Relaxed structures: P4/mmm Sr2Nb5O9(001) on Fm-3m NaBr(100)

1 cell of Sr2Nb5O9(001) on 1 of NaBr(100), with [010] along [011]; the film is strained by +0.6% and +0.6% in the plane and −0.2% along its normal. The learned potential PET-MAD placed the film on the substrate, for up to three pairs of terminations. DFT then relaxed up to 6 Å on each side of the interface, with the rest of the substrate held and the rest of the film rigid, and the same atoms of each slab alone.

The interface (7 Br, 7 Na, 5 Nb, 9 O and 2 Sr atoms), relaxed in r2SCAN+rVV10:
30
Lattice="4.165 0 0 0 4.165 0 0 0 44.8" pbc="T T F"
Br 2.084 2.077 7.216
Na 0.003 4.162 7.346
Na 2.091 2.085 10.207
Br 0 4.162 10.245
Na 0 0 13.177
Br 2.083 2.083 13.177
Br 0 0 16.122
Na 2.083 2.083 16.122
Na 0 0 19.067
Br 2.083 2.083 19.067
Na 2.086 2.075 21.972
Br 0.004 4.157 22.045
Br 2.09 2.067 24.873
Na 0.01 4.143 25.188
O 0.007 4.158 27.514
Sr 2.111 1.991 27.897
O 0.023 2.032 29.472
Nb 0.023 4.097 29.471
O 2.101 4.093 29.471
O 0.015 4.127 31.413
Sr 2.098 2.04 31.694
O 0.015 2.043 33.34
O 2.095 4.127 33.339
Nb 0.015 4.127 33.493
O 2.098 2.043 35.409
Nb 0.016 2.037 35.527
Nb 2.096 4.125 35.527
Nb 0.019 4.133 37.461
O 0.012 2.046 37.582
O 2.096 4.127 37.579

The strained slab of P4/mmm Sr2Nb5O9(001) alone (5 Nb, 9 O and 2 Sr atoms), relaxed in r2SCAN+rVV10:
16
Lattice="4.165 0 0 0 4.165 0 0 0 24" pbc="T T F"
O 4.062 4.133 6.986
Sr 2.292 2.049 7.31
O 0.127 2.05 8.898
Nb 0.117 4.132 8.91
O 2.139 4.132 8.916
O 0.008 4.132 10.855
Sr 2.117 2.048 11.141
O 0.016 2.047 12.787
O 2.096 4.13 12.786
Nb 0.017 4.13 12.939
O 2.099 2.046 14.856
Nb 0.017 2.04 14.974
Nb 2.097 4.129 14.974
Nb 0.02 4.137 16.908
O 0.013 2.049 17.028
O 2.097 4.13 17.026

The interface (7 Br, 7 Na, 5 Nb, 9 O and 2 Sr atoms), relaxed in r2SCAN+rVV10:
30
Lattice="4.165 0 0 0 4.165 0 0 0 44.8" pbc="T T F"
Br 2.084 2.077 7.25
Na 0.003 4.162 7.38
Na 2.091 2.085 10.241
Br 0 4.162 10.278
Na 0 0 13.211
Br 2.083 2.083 13.211
Br 0 0 16.156
Na 2.083 2.083 16.156
Na 0 0 19.101
Br 2.083 2.083 19.101
Na 2.081 2.079 21.973
Br 4.163 4.161 22.104
Br 2.081 2.075 24.892
Na 4.163 4.158 25.661
O 4.163 2.076 27.515
O 2.081 4.159 27.515
Nb 2.08 2.076 27.61
Nb 4.164 2.076 29.585
Nb 2.08 4.159 29.585
O 4.163 4.159 29.638
Nb 2.079 2.076 31.586
O 4.162 2.076 31.746
O 2.081 4.158 31.746
Sr 0.005 4.163 33.425
O 2.073 2.071 33.667
O 0.001 2.08 35.62
Nb 2.091 2.079 35.619
O 2.095 4.158 35.621
Sr 0.034 0.002 37.207
O 2.044 2.06 37.56

The strained slab of P4/mmm Sr2Nb5O9(001) alone (5 Nb, 9 O and 2 Sr atoms), relaxed in r2SCAN+rVV10:
16
Lattice="4.165 0 0 0 4.165 0 0 0 24" pbc="T T F"
O 4.157 2.067 6.996
O 2.075 4.147 6.996
Nb 2.075 2.065 7.091
Nb 4.158 2.065 9.041
Nb 2.075 4.148 9.041
O 4.157 4.148 9.134
Nb 2.073 2.065 11.062
O 4.156 2.065 11.213
O 2.075 4.147 11.213
Sr 4.163 4.152 12.896
O 2.067 2.06 13.138
Nb 2.085 2.067 15.09
O 4.159 2.068 15.091
O 2.089 4.146 15.092
Sr 0.028 4.155 16.677
O 2.037 2.049 17.031
